Relaxed point defects in La2Ce2O7 (Fd-3m)

Each is one defect in a periodic cell, named by the atoms that it adds and removes. Nearby atoms may have rearranged, and its site needn't be the most stable one. Unless it was free, the lattice is the bulk crystal's, which may come from another functional.

One O vacancy (Ce16La16O55, charge +2), loosely relaxed in r2SCAN:
87
Lattice="0 11.1883 0 -11.1883 0 0 0 0 11.1883" pbc="T T T"
La -11.176 0.003 0.003
Ce -8.372 8.421 0.017
La -2.773 8.374 0.002
O -1.384 4.205 1.051
O -7.002 9.978 1.094
O -9.711 1.401 1.396
O -1.7 1.397 1.398
O -4.191 3.812 1.409
O -9.785 4.571 1.361
O -7.317 6.991 1.397
O -4.205 6.993 1.399
O -1.103 6.991 1.398
O -9.783 9.409 1.434
O -4.185 10.163 1.38
O -7.007 4.002 1.7
O -1.382 9.777 1.746
La -11.178 2.794 2.796
Ce -8.372 5.561 2.778
La -2.773 5.61 2.793
Ce -0.011 8.347 2.804
La -5.586 8.385 2.83
Ce -2.75 11.182 2.798
Ce -5.515 2.859 2.857
La -8.567 11.067 2.913
O -4.191 1.409 3.809
O -9.776 6.959 3.828
O -7.003 1.703 4.008
O -1.385 1.044 4.206
O -9.427 4.162 4.163
O -4.537 4.2 4.197
O -1.393 4.18 4.184
O -6.977 6.591 4.178
O -1.4 7.3 4.194
O -10.157 9.766 4.218
O -7.013 9.756 4.233
O -3.838 9.799 4.185
O -4.209 7.012 4.538
O -9.786 1.361 4.569
Ce -8.374 2.778 5.562
La -2.786 2.791 5.606
La -11.184 5.582 5.582
Ce -5.591 5.62 5.618
La -8.395 8.365 5.619
Ce -2.793 8.391 5.592
La -5.583 11.157 5.598
Ce -0.014 11.18 5.637
O -6.977 4.178 6.594
O -1.399 9.787 6.688
O -7.318 1.397 6.991
O -4.209 1.395 6.992
O -1.107 1.398 6.99
O -9.777 3.823 6.96
O -4.211 4.543 7.011
O -9.811 6.992 6.992
O -6.713 6.99 6.992
O -1.766 6.99 6.99
O -4.207 9.438 6.974
O -9.777 10.157 7.022
O -1.402 4.193 7.293
O -6.978 9.803 7.386
Ce -0.014 2.802 8.344
Ce -8.373 0.015 8.421
La -2.773 0.002 8.375
La -5.584 2.825 8.383
La -8.396 5.618 8.363
Ce -2.793 5.592 8.389
La -11.186 8.4 8.403
Ce -5.59 8.363 8.364
O -9.785 1.432 9.412
O -4.209 6.97 9.445
O -1.382 1.751 9.778
O -10.157 4.217 9.763
O -7.01 4.23 9.752
O -3.836 4.184 9.799
O -1.399 6.678 9.788
O -6.979 7.389 9.802
O -9.429 9.82 9.821
O -4.536 9.784 9.783
O -1.39 9.802 9.804
O -7.004 1.086 9.976
O -4.188 1.384 10.163
O -9.776 7.022 10.157
La -8.567 2.917 11.065
Ce -5.512 11.124 11.126
Ce -2.75 2.797 11.185
La -5.578 5.598 11.159
Ce -0.012 5.636 11.18

One La vacancy (Ce16La15O56, charge -3), loosely relaxed in r2SCAN:
87
Lattice="0 11.1883 0 -11.1883 0 0 0 0 11.1883" pbc="T T T"
La -5.591 5.596 -0.001
La -2.735 8.453 0.038
O -1.385 4.204 1.07
O -6.982 9.8 1.07
O -6.569 1.401 1.394
O -4.229 3.95 1.397
O -9.787 4.623 1.397
O -7.237 6.957 1.398
O -4.175 7.015 1.388
O -1.068 6.984 1.387
O -4.203 10.121 1.387
O -9.638 1.55 1.549
O -2.096 1.562 1.558
O -9.625 9.092 1.559
O -7.009 4.179 1.771
O -1.56 9.626 2.091
La -0.037 2.74 2.736
La -8.451 11.147 2.734
Ce -2.838 0 2.843
Ce -5.586 2.8 2.796
Ce -8.386 5.601 2.798
La -2.785 5.596 2.781
Ce 0.001 8.347 2.841
La -5.595 8.406 2.78
O -4.229 1.402 3.947
O -9.785 6.956 3.948
O -1.387 1.074 4.203
O -7.008 1.777 4.174
O -9.413 4.178 4.175
O -4.537 4.201 4.196
O -1.392 4.178 4.175
O -6.986 6.652 4.198
O -1.399 7.238 4.23
O -10.115 9.799 4.202
O -7.009 9.799 4.177
O -3.95 9.788 4.229
O -4.198 6.99 4.527
O -9.786 1.4 4.617
La -5.589 0.003 5.594
Ce 0 -0.001 5.589
Ce -8.385 2.802 5.597
La -2.786 2.785 5.593
La -11.186 5.594 5.593
Ce -5.593 5.595 5.59
La -8.4 8.402 5.592
Ce -2.797 8.391 5.583
O -1.398 9.79 6.567
O -6.986 4.202 6.654
O -7.237 1.403 6.954
O -4.174 1.394 7.012
O -1.066 1.391 6.981
O -9.785 3.948 6.954
O -4.197 4.542 6.984
O -9.796 7.014 7.009
O -6.648 6.99 6.987
O -1.771 7.013 7.008
O -4.179 9.406 7.007
O -9.798 10.118 6.981
O -1.4 4.234 7.237
O -6.955 9.79 7.233
Ce -8.343 0.001 8.344
Ce 0 2.845 8.345
La -2.732 0.046 8.448
La -5.592 2.787 8.4
La -8.402 5.596 8.399
Ce -2.797 5.589 8.388
Ce -5.602 8.391 8.389
La -11.149 8.452 8.447
O -9.625 1.563 9.092
O -4.177 7.011 9.411
O -1.561 2.088 9.623
O -9.085 9.629 9.624
O -1.548 9.642 9.637
O -6.981 1.074 9.795
O -10.115 4.206 9.797
O -7.011 4.178 9.795
O -3.948 4.233 9.784
O -1.398 6.572 9.787
O -6.956 7.236 9.785
O -4.617 9.79 9.788
O -4.203 1.39 10.114
O -9.799 6.987 10.112
La -8.449 2.735 11.147
Ce -5.595 0 11.184
Ce -2.838 2.845 11.184
Ce 0.001 5.596 11.184
Ce -8.343 8.348 11.185

One Ce vacancy (Ce15La16O56, charge -4), loosely relaxed in r2SCAN:
87
Lattice="0 11.1883 0 -11.1883 0 0 0 0 11.1883" pbc="T T T"
La -8.356 2.83 0.033
Ce -2.799 2.794 0
Ce -11.187 5.593 0
Ce -8.392 8.388 0
Ce -5.593 11.186 0
O -1.361 4.161 1.045
O -7.023 9.824 1.046
O -4.194 6.991 1.33
O -9.778 1.409 1.412
O -6.591 1.425 1.429
O -1.734 1.391 1.392
O -4.194 3.859 1.357
O -9.76 4.594 1.428
O -7.329 6.991 1.355
O -1.043 7.021 1.361
O -9.794 9.455 1.394
O -4.164 10.143 1.36
O -1.393 9.793 1.726
O -6.961 4.224 1.771
La -8.356 0.03 2.832
Ce -2.798 -0.001 2.795
La -11.156 2.83 2.833
Ce -11.187 8.388 2.795
Ce -5.53 2.874 2.877
La -2.862 5.59 2.865
Ce -8.311 5.655 2.877
La -5.594 8.323 2.862
O -4.194 1.355 3.866
O -9.832 6.991 3.865
O -4.276 4.091 4.091
O -7.095 6.912 4.09
O -1.361 1.039 4.163
O -6.962 1.769 4.226
O -9.419 4.225 4.227
O -1.334 4.194 4.194
O -1.357 7.33 4.193
O -10.145 9.825 4.162
O -3.859 9.829 4.194
O -6.992 9.851 4.194
O -4.092 7.093 4.275
O -9.761 1.426 4.594
Ce -2.878 8.308 5.532
La -2.864 2.863 5.591
La -0.001 5.592 5.593
La -8.325 8.323 5.593
Ce -11.187 11.187 5.594
La -5.596 11.186 5.593
Ce -8.311 2.875 5.656
O -1.428 9.758 6.591
O -7.095 4.09 6.911
O -4.193 1.33 6.991
O -7.332 1.354 6.992
O -1.042 1.359 7.024
O -9.831 3.858 6.993
O -9.854 6.99 6.992
O -1.77 6.959 6.96
O -4.226 9.417 6.96
O -9.827 10.142 7.024
O -4.091 4.271 7.095
O -6.913 7.094 7.095
O -1.355 4.193 7.327
O -6.993 9.83 7.325
La -5.591 2.86 8.324
Ce -2.878 5.53 8.308
La -8.324 5.591 8.324
Ce -5.656 8.308 8.308
Ce -11.186 2.794 8.391
La -0.032 8.356 8.355
Ce -8.393 11.187 8.391
La -2.83 11.151 8.357
O -4.227 6.959 9.417
O -9.794 1.392 9.464
O -7.024 1.041 9.827
O -1.394 1.733 9.793
O -10.143 4.163 9.825
O -3.861 4.193 9.831
O -1.429 6.59 9.76
O -6.993 7.329 9.83
O -9.456 9.793 9.795
O -4.594 9.759 9.758
O -1.409 9.775 9.775
O -6.992 4.192 9.856
O -4.165 1.36 10.138
O -9.828 7.023 10.139
La -5.595 5.592 11.187
La -2.832 8.355 11.152
La -0.001 11.186 11.187

One interstitial O atom (Ce16La16O57, charge -2), loosely relaxed in r2SCAN:
89
Lattice="0 11.1883 0 -11.1883 0 0 0 0 11.1883" pbc="T T T"
Ce -2.796 2.82 0.001
Ce -11.155 5.604 0.003
O -1.382 4.212 1.049
O -6.974 9.804 1.038
O -9.78 1.411 1.368
O -6.627 1.429 1.399
O -1.738 1.4 1.365
O -4.193 3.863 1.401
O -9.759 4.556 1.401
O -7.329 6.991 1.397
O -4.175 7.01 1.375
O -1.034 7.023 1.366
O -9.787 9.445 1.367
O -4.162 10.158 1.365
O -6.977 4.21 1.503
O -1.379 9.809 1.753
La -8.353 0.032 2.791
Ce -2.794 0.033 2.784
La -11.16 2.833 2.799
La -2.791 5.589 2.803
Ce -11.158 8.388 2.783
La -5.598 8.394 2.797
Ce -5.661 2.895 2.868
Ce -8.292 5.525 2.87
O -4.191 1.427 3.837
O -9.762 6.993 3.837
O -1.383 1.078 4.18
O -6.974 1.531 4.181
O -9.654 4.209 4.185
O -6.976 4.21 4.181
O -4.298 4.211 4.184
O -1.379 4.212 4.18
O -6.98 6.893 4.18
O -1.382 7.348 4.179
O -10.115 9.809 4.175
O -6.976 9.809 4.172
O -3.832 9.803 4.178
O -9.756 1.428 4.509
O -4.196 6.993 4.524
Ce -8.288 2.893 5.495
Ce -5.666 5.528 5.496
Ce -11.156 0.039 5.569
La -5.581 0.018 5.554
La -2.787 2.833 5.562
La -11.159 5.591 5.559
La -8.373 8.417 5.554
Ce -2.794 8.387 5.573
O -1.379 9.806 6.603
O -6.978 4.208 6.859
O -7.31 1.428 6.96
O -4.166 1.408 6.981
O -1.012 1.408 6.994
O -9.76 3.865 6.967
O -4.197 4.557 6.963
O -9.784 7.017 6.982
O -6.631 6.991 6.963
O -1.738 7.021 6.991
O -4.161 9.444 6.99
O -9.785 10.17 6.985
O -1.379 4.209 7.316
O -6.975 9.807 7.305
Ce -8.362 0.035 8.356
La -2.785 0.022 8.368
Ce -11.153 2.825 8.358
La -5.595 2.83 8.362
La -8.354 5.595 8.36
Ce -2.797 5.603 8.359
La -11.166 8.401 8.37
Ce -5.586 8.389 8.355
O -9.787 1.408 9.405
O -4.164 7.023 9.424
O -6.975 1.078 9.775
O -1.376 1.799 9.768
O -10.116 4.21 9.771
O -6.977 4.211 9.77
O -3.839 4.212 9.776
O -1.379 6.629 9.772
O -6.977 7.349 9.773
O -9.398 9.808 9.77
O -4.56 9.809 9.766
O -1.385 9.805 9.774
O -4.161 1.401 10.125
O -9.787 7.022 10.124
La -11.166 0.023 11.174
Ce -5.581 0.034 11.187
La -8.356 2.833 11.178
La -5.597 5.586 11.181
Ce -8.371 8.391 11.185
La -2.791 8.396 11.179

One interstitial La atom (Ce16La17O56, charge +3), loosely relaxed in r2SCAN:
89
Lattice="0 11.1883 0 -11.1883 0 0 0 0 11.1883" pbc="T T T"
La -8.413 2.775 0.033
Ce -2.839 2.821 0.042
Ce -8.369 8.347 0.045
O -1.423 4.263 0.99
O -6.924 9.764 0.99
O -6.744 1.357 1.325
O -9.832 4.44 1.323
O -4.096 7.091 1.306
O -9.807 1.382 1.427
O -1.734 1.45 1.421
O -0.765 6.966 1.424
O -9.737 9.455 1.423
O -4.22 10.419 1.422
O -4.3 3.918 1.504
O -7.267 6.887 1.504
O -1.401 9.786 1.638
O -7.142 4.042 2.212
La -5.485 5.703 2.688
La -2.348 5.72 2.668
La -5.468 8.838 2.67
Ce -2.684 0.036 2.821
Ce -5.624 2.49 2.829
La -0.011 2.741 2.833
Ce -8.698 5.56 2.831
Ce -11.148 8.503 2.822
La -8.447 11.18 2.837
O -4.121 1.356 3.948
O -9.833 7.067 3.953
O -1.424 7.398 4.126
O -3.785 9.761 4.124
O -1.327 1.082 4.199
O -6.998 1.534 4.203
O -9.659 4.185 4.205
O -1.469 4.217 4.171
O -6.971 9.717 4.168
O -10.106 9.861 4.2
O -5.009 4.043 4.346
O -7.143 6.173 4.347
O -4.302 6.886 4.473
O -9.758 1.432 4.597
Ce -8.334 2.854 5.535
Ce -11.17 0.019 5.635
La -2.825 2.775 5.614
La -0.01 5.558 5.646
Ce -2.839 8.349 5.569
La -8.411 8.365 5.609
La -5.63 11.171 5.642
Ce -5.627 5.559 5.904
O -1.415 9.77 6.553
O -7.003 4.184 6.864
O -1.735 6.967 6.938
O -4.219 9.453 6.939
O -7.392 1.43 6.958
O -4.225 1.381 7.006
O -1.111 1.379 7.011
O -9.756 3.794 6.96
O -4.12 4.436 7.036
O -9.806 6.969 7.008
O -6.752 7.066 7.037
O -9.808 10.075 7.012
O -1.326 4.191 7.302
O -6.998 9.861 7.303
Ce -2.686 5.567 8.349
Ce -5.618 8.501 8.348
Ce -8.434 0.021 8.37
La -2.777 0.034 8.354
La -5.628 2.744 8.403
Ce -11.169 2.753 8.37
La -8.448 5.558 8.403
La -11.158 8.41 8.358
O -4.221 6.965 9.155
O -9.808 1.379 9.507
O -6.996 1.085 9.717
O -10.105 4.19 9.717
O -1.342 9.849 9.731
O -1.416 1.84 9.807
O -3.789 4.264 9.817
O -1.401 6.747 9.791
O -6.925 7.402 9.816
O -9.348 9.773 9.807
O -4.439 9.788 9.79
O -6.97 4.219 9.866
O -4.218 1.45 10.122
O -9.738 6.97 10.123
La -5.464 5.725 10.743
Ce -5.617 0.039 11.077
Ce -11.147 5.57 11.076
La -2.706 8.48 11.096
La -11.155 0.033 11.171

One interstitial Ce atom (Ce17La16O56, charge +4), loosely relaxed in r2SCAN:
89
Lattice="0 11.1883 0 -11.1883 0 0 0 0 11.1883" pbc="T T T"
Ce -2.836 2.812 0.038
Ce -8.378 8.352 0.038
O -1.423 4.242 0.992
O -6.943 9.763 0.992
O -6.747 1.375 1.32
O -9.811 4.442 1.32
O -9.815 1.371 1.418
O -1.756 1.449 1.426
O -4.152 7.038 1.355
O -0.772 6.955 1.436
O -9.738 9.434 1.427
O -4.229 10.407 1.433
O -4.329 4.046 1.536
O -7.139 6.859 1.533
O -1.41 9.778 1.644
O -7.051 4.139 2.21
Ce -5.483 5.703 2.687
La -2.349 5.7 2.689
La -5.491 8.839 2.692
Ce -2.69 0.03 2.827
Ce -5.612 2.486 2.817
La -0.004 2.736 2.826
Ce -8.701 5.579 2.816
Ce -11.156 8.499 2.828
La -8.45 11.183 2.829
O -4.117 1.374 3.952
O -9.811 7.071 3.954
O -1.424 7.396 4.146
O -3.789 9.762 4.145
O -1.326 1.076 4.203
O -6.992 1.564 4.194
O -9.623 4.198 4.193
O -1.447 4.204 4.183
O -6.983 9.739 4.184
O -10.109 9.861 4.204
O -5.012 4.137 4.255
O -7.049 6.178 4.253
O -4.33 6.856 4.338
O -9.759 1.43 4.591
Ce -8.338 2.85 5.54
Ce -11.171 0.015 5.634
La -2.779 2.752 5.637
La -8.435 8.411 5.636
Ce -2.835 8.351 5.576
La -0.004 5.564 5.653
La -5.626 11.182 5.651
Ce -5.611 5.578 5.903
O -1.421 9.764 6.557
O -6.99 4.198 6.826
O -1.757 6.963 6.939
O -4.222 9.433 6.939
O -7.391 1.43 6.96
O -4.214 1.373 7.017
O -1.113 1.38 7.008
O -9.757 3.797 6.96
O -4.117 4.44 7.014
O -9.815 6.977 7.018
O -6.749 7.071 7.015
O -9.81 10.071 7.011
O -1.326 4.186 7.31
O -7.003 9.861 7.311
Ce -8.437 0.017 8.374
La -2.78 0.025 8.364
La -5.624 2.737 8.396
Ce -11.171 2.753 8.374
La -8.453 5.563 8.395
Ce -2.69 5.563 8.359
La -11.17 8.402 8.37
Ce -5.622 8.497 8.357
O -4.231 6.955 9.166
O -9.809 1.379 9.512
O -7.001 1.075 9.718
O -10.112 4.186 9.717
O -1.422 1.833 9.814
O -6.983 4.206 9.842
O -3.79 4.243 9.817
O -1.41 6.742 9.8
O -6.945 7.398 9.815
O -9.36 9.766 9.813
O -4.441 9.779 9.799
O -1.362 9.828 9.751
O -4.221 1.449 10.143
O -9.74 6.966 10.142
La -5.486 5.701 10.742
Ce -5.62 0.032 11.082
Ce -11.156 5.566 11.081
La -2.711 8.47 11.106
La -11.167 0.02 11.179
La -8.435 2.752 11.174

Ce in place of one La atom (Ce17La15O56, charge +1), loosely relaxed in r2SCAN:
88
Lattice="0 11.1883 0 -11.1883 0 0 0 0 11.1883" pbc="T T T"
La -5.587 5.598 0
La -2.792 8.391 0.01
O -1.397 4.189 1.056
O -6.998 9.786 1.053
O -9.903 1.282 1.287
O -6.687 1.395 1.389
O -1.675 1.365 1.363
O -4.188 3.826 1.395
O -9.795 4.504 1.391
O -7.363 6.999 1.392
O -4.188 7.006 1.392
O -1.049 6.997 1.396
O -9.829 9.522 1.354
O -4.193 10.142 1.399
O -6.991 4.197 1.725
O -1.369 9.82 1.675
Ce -5.602 2.794 2.791
La -0.01 2.793 2.795
Ce -8.394 5.586 2.793
La -2.806 5.595 2.798
La -5.597 8.387 2.803
Ce -0.002 8.404 2.785
La -8.387 11.179 2.798
Ce -2.785 11.186 2.789
O -4.189 1.396 3.83
O -9.792 7 3.826
O -1.4 1.052 4.19
O -6.989 1.739 4.197
O -9.451 4.201 4.199
O -4.542 4.194 4.19
O -1.396 4.189 4.185
O -6.995 6.645 4.191
O -1.395 7.357 4.185
O -10.136 9.788 4.186
O -6.999 9.795 4.188
O -3.83 9.792 4.187
O -9.793 1.392 4.502
O -4.192 6.994 4.534
Ce -8.394 2.796 5.585
La -2.802 2.799 5.592
La -11.187 5.592 5.59
Ce -5.596 5.593 5.591
La -8.38 8.384 5.59
Ce -2.791 8.396 5.593
La -5.592 11.185 5.591
Ce -0.002 11.185 5.589
O -6.994 4.194 6.653
O -1.391 9.791 6.685
O -7.363 1.395 6.997
O -4.189 1.393 6.999
O -1.047 1.399 6.996
O -9.792 3.823 7
O -4.192 4.541 6.992
O -9.796 7.002 6.995
O -6.646 6.995 6.995
O -1.738 6.988 6.985
O -4.197 9.446 6.988
O -9.786 10.137 6.992
O -1.397 4.189 7.356
O -6.999 9.793 7.356
La -2.797 0.004 8.384
La -5.594 2.803 8.384
Ce -0.003 2.788 8.401
La -8.388 5.594 8.382
Ce -2.791 5.599 8.395
La -11.183 8.392 8.389
Ce -5.588 8.397 8.396
Ce -8.4 11.186 8.399
O -9.833 1.353 9.52
O -4.198 6.989 9.451
O -6.999 1.052 9.785
O -1.364 1.668 9.823
O -10.138 4.19 9.785
O -7 4.19 9.798
O -3.827 4.188 9.79
O -1.393 6.691 9.792
O -6.999 7.36 9.791
O -9.518 9.825 9.821
O -4.497 9.796 9.791
O -1.279 9.909 9.905
O -4.191 1.4 10.131
O -9.789 6.997 10.132
Ce -11.175 0.005 11.178
La -8.397 2.793 11.182
Ce -2.784 2.789 11.185
Ce -0.003 5.591 11.182
Ce -8.4 8.403 11.183
Ce -5.597 11.185 11.182
